Relaxed structures from a DFT study of an adlayer of atomic Br on Al-terminated Al3Ti(110)

They can include metastable forms and reference structures, such as a clean host or a free molecule. Learned potentials proposed many of the starting structures, and made any amorphous part.

A slab (Al66Br13Ti18), relaxed in rev-vdW-DF2 with the first 48 atoms held:
97
Lattice="10.842 0 0 -2.7105 12.9145 0 0 0 25" pbc="T T F"
Al 1.355 2.152 6
Al 4.066 2.152 6
Al 6.776 2.152 6
Al 9.487 2.152 6
Al -1.355 6.457 6
Al 1.355 6.457 6
Al 4.066 6.457 6
Al 6.776 6.457 6
Al -1.355 10.762 6
Al 1.355 10.762 6
Al 4.066 10.762 6
Al 6.776 10.762 6
Al 0 0 7.355
Ti 2.711 0 7.355
Al 5.421 0 7.355
Ti 8.132 0 7.355
Ti 0 4.305 7.355
Al 2.71 4.305 7.355
Ti 5.421 4.305 7.355
Al 8.132 4.305 7.355
Al 0 8.61 7.355
Ti 2.711 8.61 7.355
Al 5.421 8.61 7.355
Ti 8.131 8.61 7.355
Al 1.355 2.152 8.71
Al 4.066 2.152 8.71
Al 6.776 2.152 8.71
Al 9.487 2.152 8.71
Al -1.355 6.457 8.71
Al 1.355 6.457 8.71
Al 4.066 6.457 8.71
Al 6.776 6.457 8.71
Al -1.355 10.762 8.71
Al 1.355 10.762 8.71
Al 4.066 10.762 8.71
Al 6.776 10.762 8.71
Ti 0 0 10.066
Al 2.711 0 10.066
Ti 5.421 0 10.066
Al 8.132 0 10.066
Al 0 4.305 10.066
Ti 2.71 4.305 10.066
Al 5.421 4.305 10.066
Ti 8.132 4.305 10.066
Ti 0 8.61 10.066
Al 2.711 8.61 10.066
Ti 5.421 8.61 10.066
Al 8.131 8.61 10.066
Al -1.372 10.761 11.348
Al 6.776 10.757 11.325
Al 1.321 2.165 11.382
Al 6.765 2.156 11.431
Al -1.326 6.478 11.427
Al 1.37 6.486 11.411
Al 4.096 6.485 11.408
Al 6.801 6.477 11.427
Al 4.028 2.128 11.503
Al 9.465 2.148 11.498
Al 1.35 10.742 11.463
Al 4.04 10.746 11.458
Al 2.738 4.419 12.727
Ti 0.052 4.316 12.79
Ti 5.477 4.322 12.776
Al 8.16 4.297 12.795
Ti 2.716 8.604 12.796
Ti 8.14 8.594 12.782
Ti -0.081 12.91 12.82
Ti 5.43 12.894 12.76
Al 10.815 0.081 12.897
Al 0.009 8.682 12.872
Al 5.412 8.651 12.857
Al 2.711 12.883 12.978
Al 1.78 2.256 13.943
Al -1.339 10.8 13.922
Al 6.734 10.751 13.878
Al 7.208 2.108 14.156
Al 4.105 6.429 14.18
Al -1.351 6.451 14.211
Al 1.352 6.479 14.186
Al 6.793 6.476 14.234
Al 4.151 10.911 14.225
Al 1.252 10.976 14.273
Br 5.068 3.05 14.947
Br -0.053 3.249 15.182
Al 8.784 0.205 15.402
Br 2.712 9.229 15.445
Br 8.119 9.63 15.636
Al 2.301 0.271 15.686
Br 8.119 5.441 16.105
Br 2.728 5.467 16.064
Br -0.037 7.483 16.118
Br 5.464 7.521 16.115
Br 7.837 2.083 16.667
Br 4.826 11.461 16.743
Br 10.819 0.04 16.806
Br 0.555 11.282 16.851
Br 2.902 1.896 17.28

A slab (Al66Br13Ti18), relaxed in rev-vdW-DF2 with the first 48 atoms held:
97
Lattice="10.842 0 0 -2.7105 12.9145 0 0 0 25" pbc="T T F"
Al 1.355 2.152 6
Al 4.066 2.152 6
Al 6.776 2.152 6
Al 9.487 2.152 6
Al -1.355 6.457 6
Al 1.355 6.457 6
Al 4.066 6.457 6
Al 6.776 6.457 6
Al -1.355 10.762 6
Al 1.355 10.762 6
Al 4.066 10.762 6
Al 6.776 10.762 6
Al 0 0 7.355
Ti 2.711 0 7.355
Al 5.421 0 7.355
Ti 8.132 0 7.355
Ti 0 4.305 7.355
Al 2.71 4.305 7.355
Ti 5.421 4.305 7.355
Al 8.132 4.305 7.355
Al 0 8.61 7.355
Ti 2.711 8.61 7.355
Al 5.421 8.61 7.355
Ti 8.131 8.61 7.355
Al 1.355 2.152 8.71
Al 4.066 2.152 8.71
Al 6.776 2.152 8.71
Al 9.487 2.152 8.71
Al -1.355 6.457 8.71
Al 1.355 6.457 8.71
Al 4.066 6.457 8.71
Al 6.776 6.457 8.71
Al -1.355 10.762 8.71
Al 1.355 10.762 8.71
Al 4.066 10.762 8.71
Al 6.776 10.762 8.71
Ti 0 0 10.066
Al 2.711 0 10.066
Ti 5.421 0 10.066
Al 8.132 0 10.066
Al 0 4.305 10.066
Ti 2.71 4.305 10.066
Al 5.421 4.305 10.066
Ti 8.132 4.305 10.066
Ti 0 8.61 10.066
Al 2.711 8.61 10.066
Ti 5.421 8.61 10.066
Al 8.131 8.61 10.066
Al 1.351 2.123 11.359
Al 4.089 2.129 11.424
Al 6.79 2.135 11.377
Al 9.475 2.117 11.368
Al 9.471 6.455 11.42
Al 1.337 10.836 11.378
Al 4.048 10.804 11.371
Al 6.785 10.764 11.384
Al 1.328 6.426 11.472
Al 6.758 6.444 11.528
Al -1.381 10.809 11.479
Al 4.049 6.469 11.554
Ti 2.712 0.02 12.741
Ti -0.007 4.194 12.742
Ti 2.679 8.685 12.702
Al 10.804 0.01 12.826
Ti 5.371 4.282 12.796
Al 8.139 4.298 12.832
Ti 8.198 8.614 12.803
Al -0.029 8.881 12.84
Al 2.704 12.913 12.842
Ti 5.423 12.905 12.807
Al 2.666 4.226 12.888
Al 5.422 8.568 12.924
Al 1.337 2.027 14.046
Al 6.635 2.165 14.003
Al 9.536 2.233 13.984
Al -0.712 6.367 13.978
Al 4.183 10.72 14.049
Al 6.841 10.704 14.073
Al 1.499 10.81 14.08
Al 4.017 2.164 14.196
Al 4.057 5.892 14.665
Br 1.964 7.492 14.806
Al 6.514 4.881 15.079
Br 8.044 7.043 15.116
Al -1.636 9.726 15.137
Br -0.346 11.945 15.257
Al 0.616 4.334 15.456
Br 8.133 1.048 15.656
Br 5.015 7.485 16.189
Br 3.025 10.873 16.197
Br 4.584 1.493 16.39
Br 0.798 1.88 16.474
Br 2.874 4.703 16.537
Br 7.238 10.85 16.5
Br -0.463 8.957 16.99
Br 6.862 4.257 17.241
Br -0.533 5.248 17.244

A slab (Al66Br14Ti18), relaxed in rev-vdW-DF2 with the first 48 atoms held:
98
Lattice="10.842 0 0 -2.7105 12.9145 0 0 0 25" pbc="T T F"
Al 1.355 2.152 6
Al 4.066 2.152 6
Al 6.776 2.152 6
Al 9.487 2.152 6
Al -1.355 6.457 6
Al 1.355 6.457 6
Al 4.066 6.457 6
Al 6.776 6.457 6
Al -1.355 10.762 6
Al 1.355 10.762 6
Al 4.066 10.762 6
Al 6.776 10.762 6
Al 0 0 7.355
Ti 2.711 0 7.355
Al 5.421 0 7.355
Ti 8.132 0 7.355
Ti 0 4.305 7.355
Al 2.71 4.305 7.355
Ti 5.421 4.305 7.355
Al 8.132 4.305 7.355
Al 0 8.61 7.355
Ti 2.711 8.61 7.355
Al 5.421 8.61 7.355
Ti 8.131 8.61 7.355
Al 1.355 2.152 8.71
Al 4.066 2.152 8.71
Al 6.776 2.152 8.71
Al 9.487 2.152 8.71
Al -1.355 6.457 8.71
Al 1.355 6.457 8.71
Al 4.066 6.457 8.71
Al 6.776 6.457 8.71
Al -1.355 10.762 8.71
Al 1.355 10.762 8.71
Al 4.066 10.762 8.71
Al 6.776 10.762 8.71
Ti 0 0 10.066
Al 2.711 0 10.066
Ti 5.421 0 10.066
Al 8.132 0 10.066
Al 0 4.305 10.066
Ti 2.71 4.305 10.066
Al 5.421 4.305 10.066
Ti 8.132 4.305 10.066
Ti 0 8.61 10.066
Al 2.711 8.61 10.066
Ti 5.421 8.61 10.066
Al 8.131 8.61 10.066
Al 1.346 2.114 11.422
Al 4.075 2.114 11.423
Al 6.767 2.114 11.422
Al 9.496 2.114 11.423
Al -1.349 10.803 11.411
Al 1.349 10.803 11.411
Al 4.072 10.803 11.41
Al 6.77 10.803 11.411
Al -1.351 6.472 11.501
Al 1.352 6.471 11.5
Al 4.07 6.471 11.501
Al 6.773 6.471 11.5
Ti 0 4.273 12.688
Ti 5.421 4.272 12.688
Ti 2.71 0.037 12.793
Ti 8.131 0.037 12.793
Al 2.712 4.356 12.779
Al 8.133 4.356 12.779
Ti 2.71 8.584 12.768
Ti 8.132 8.584 12.768
Al 0 8.665 12.822
Al 5.421 8.665 12.822
Al 2.71 12.862 12.848
Al 8.131 12.863 12.848
Al -1.409 10.71 14.108
Al 1.406 10.713 14.105
Al 4.012 10.711 14.107
Al 6.827 10.713 14.105
Al 1.354 2.305 14.18
Al 4.065 2.303 14.18
Al 6.775 2.306 14.18
Al 9.486 2.304 14.18
Al -1.43 7.559 14.901
Al 1.431 7.555 14.9
Al 3.99 7.554 14.898
Al 6.853 7.551 14.898
Br 0 5.411 15.033
Br 5.422 5.409 15.033
Br -0.001 12.348 15.476
Br 5.42 12.35 15.475
Br 0 1.279 16.049
Br 5.42 1.279 16.049
Br 2.711 3.253 16.116
Br 8.132 3.254 16.116
Br 2.711 10.621 16.337
Br 8.13 10.621 16.337
Br 0 8.632 16.622
Br 5.421 8.628 16.62
Br 2.71 6.619 16.878
Br 8.132 6.62 16.878

A slab (Al66Br14Ti18), relaxed in rev-vdW-DF2 with the first 48 atoms held:
98
Lattice="10.842 0 0 -2.7105 12.9145 0 0 0 25" pbc="T T F"
Al 1.355 2.152 6
Al 4.066 2.152 6
Al 6.776 2.152 6
Al 9.487 2.152 6
Al -1.355 6.457 6
Al 1.355 6.457 6
Al 4.066 6.457 6
Al 6.776 6.457 6
Al -1.355 10.762 6
Al 1.355 10.762 6
Al 4.066 10.762 6
Al 6.776 10.762 6
Al 0 0 7.355
Ti 2.711 0 7.355
Al 5.421 0 7.355
Ti 8.132 0 7.355
Ti 0 4.305 7.355
Al 2.71 4.305 7.355
Ti 5.421 4.305 7.355
Al 8.132 4.305 7.355
Al 0 8.61 7.355
Ti 2.711 8.61 7.355
Al 5.421 8.61 7.355
Ti 8.131 8.61 7.355
Al 1.355 2.152 8.71
Al 4.066 2.152 8.71
Al 6.776 2.152 8.71
Al 9.487 2.152 8.71
Al -1.355 6.457 8.71
Al 1.355 6.457 8.71
Al 4.066 6.457 8.71
Al 6.776 6.457 8.71
Al -1.355 10.762 8.71
Al 1.355 10.762 8.71
Al 4.066 10.762 8.71
Al 6.776 10.762 8.71
Ti 0 0 10.066
Al 2.711 0 10.066
Ti 5.421 0 10.066
Al 8.132 0 10.066
Al 0 4.305 10.066
Ti 2.71 4.305 10.066
Al 5.421 4.305 10.066
Ti 8.132 4.305 10.066
Ti 0 8.61 10.066
Al 2.711 8.61 10.066
Ti 5.421 8.61 10.066
Al 8.131 8.61 10.066
Al 4.109 2.149 11.417
Al 9.531 2.148 11.417
Al 1.4 2.158 11.417
Al 6.821 2.158 11.416
Al 1.311 6.457 11.372
Al 6.732 6.457 11.37
Al 1.31 10.761 11.37
Al 6.731 10.762 11.372
Al 4.051 6.479 11.56
Al 9.472 6.48 11.563
Al -1.37 10.739 11.56
Al 4.051 10.739 11.562
Ti 2.751 0.04 12.738
Ti 8.171 0.04 12.739
Ti 0.041 4.264 12.739
Ti 5.463 4.264 12.739
Al 5.436 -0.001 12.799
Al 2.725 4.309 12.801
Al 8.147 4.303 12.798
Al -2.696 12.909 12.802
Al 0.006 8.611 12.948
Ti 2.726 8.609 12.937
Al 5.427 8.605 12.948
Ti 8.147 8.61 12.937
Al 1.515 6.445 13.936
Al 6.943 6.44 13.929
Al 1.518 10.777 13.928
Al 6.932 10.773 13.934
Al 1.341 2.131 14.201
Al 6.762 2.13 14.201
Al 4.051 2.167 14.203
Al 9.472 2.163 14.203
Br -0.192 5.278 15.268
Br 5.24 5.277 15.269
Al 3.665 7.257 15.304
Al 9.067 7.255 15.334
Al -1.771 9.969 15.327
Br -0.182 11.938 15.271
Br 5.229 11.936 15.27
Al 3.632 9.97 15.355
Br -0.055 1.139 16.093
Br 5.365 1.136 16.092
Br 2.656 3.164 16.087
Br 8.075 3.166 16.088
Br -0.116 8.611 16.6
Br 5.305 8.613 16.6
Br 2.555 6.511 17.241
Br 7.976 6.51 17.276
Br 2.554 10.714 17.301
Br 7.977 10.713 17.268

A slab (Al66Br14Ti18), relaxed in rev-vdW-DF2 with the first 48 atoms held:
98
Lattice="10.842 0 0 -2.7105 12.9145 0 0 0 25" pbc="T T F"
Al 1.355 2.152 6
Al 4.066 2.152 6
Al 6.776 2.152 6
Al 9.487 2.152 6
Al -1.355 6.457 6
Al 1.355 6.457 6
Al 4.066 6.457 6
Al 6.776 6.457 6
Al -1.355 10.762 6
Al 1.355 10.762 6
Al 4.066 10.762 6
Al 6.776 10.762 6
Al 0 0 7.355
Ti 2.711 0 7.355
Al 5.421 0 7.355
Ti 8.132 0 7.355
Ti 0 4.305 7.355
Al 2.71 4.305 7.355
Ti 5.421 4.305 7.355
Al 8.132 4.305 7.355
Al 0 8.61 7.355
Ti 2.711 8.61 7.355
Al 5.421 8.61 7.355
Ti 8.131 8.61 7.355
Al 1.355 2.152 8.71
Al 4.066 2.152 8.71
Al 6.776 2.152 8.71
Al 9.487 2.152 8.71
Al -1.355 6.457 8.71
Al 1.355 6.457 8.71
Al 4.066 6.457 8.71
Al 6.776 6.457 8.71
Al -1.355 10.762 8.71
Al 1.355 10.762 8.71
Al 4.066 10.762 8.71
Al 6.776 10.762 8.71
Ti 0 0 10.066
Al 2.711 0 10.066
Ti 5.421 0 10.066
Al 8.132 0 10.066
Al 0 4.305 10.066
Ti 2.71 4.305 10.066
Al 5.421 4.305 10.066
Ti 8.132 4.305 10.066
Ti 0 8.61 10.066
Al 2.711 8.61 10.066
Ti 5.421 8.61 10.066
Al 8.131 8.61 10.066
Al -1.355 10.762 11.346
Al 1.355 10.762 11.345
Al 4.066 10.762 11.346
Al 6.776 10.762 11.345
Al 1.353 2.163 11.449
Al 6.773 2.163 11.449
Al 4.069 2.164 11.451
Al 9.49 2.164 11.451
Al -1.351 6.446 11.453
Al 1.351 6.446 11.454
Al 4.07 6.446 11.452
Al 6.772 6.446 11.454
Ti 2.711 0.005 12.746
Ti 8.132 0.005 12.746
Ti 2.71 8.601 12.747
Ti 8.131 8.601 12.747
Al 2.71 4.307 12.832
Al 8.131 4.307 12.832
Al -0.001 8.708 12.819
Al 5.42 8.708 12.818
Al 2.711 12.812 12.817
Al 8.132 12.812 12.817
Ti 0 4.306 12.928
Ti 5.421 4.306 12.928
Al -1.355 10.761 13.962
Al 1.355 10.761 13.962
Al 4.066 10.761 13.962
Al 6.776 10.761 13.962
Al 1.392 1.984 14.227
Al 4.028 1.985 14.229
Al 6.814 1.985 14.227
Al 9.45 1.983 14.229
Al 1.397 6.62 14.241
Al 4.023 6.618 14.241
Al 6.818 6.62 14.241
Al 9.443 6.619 14.242
Br -0.001 4.333 15.457
Br 5.42 4.332 15.458
Br 2.71 9.666 15.744
Br 8.131 9.666 15.745
Br 0 11.877 15.734
Br 5.42 11.877 15.734
Br 0 0.819 16.012
Br 5.421 0.82 16.01
Br -0.001 7.815 15.997
Br 5.42 7.815 15.997
Br 2.709 2.641 16.263
Br 8.131 2.64 16.263
Br 2.71 6.005 16.301
Br 8.13 6.005 16.301
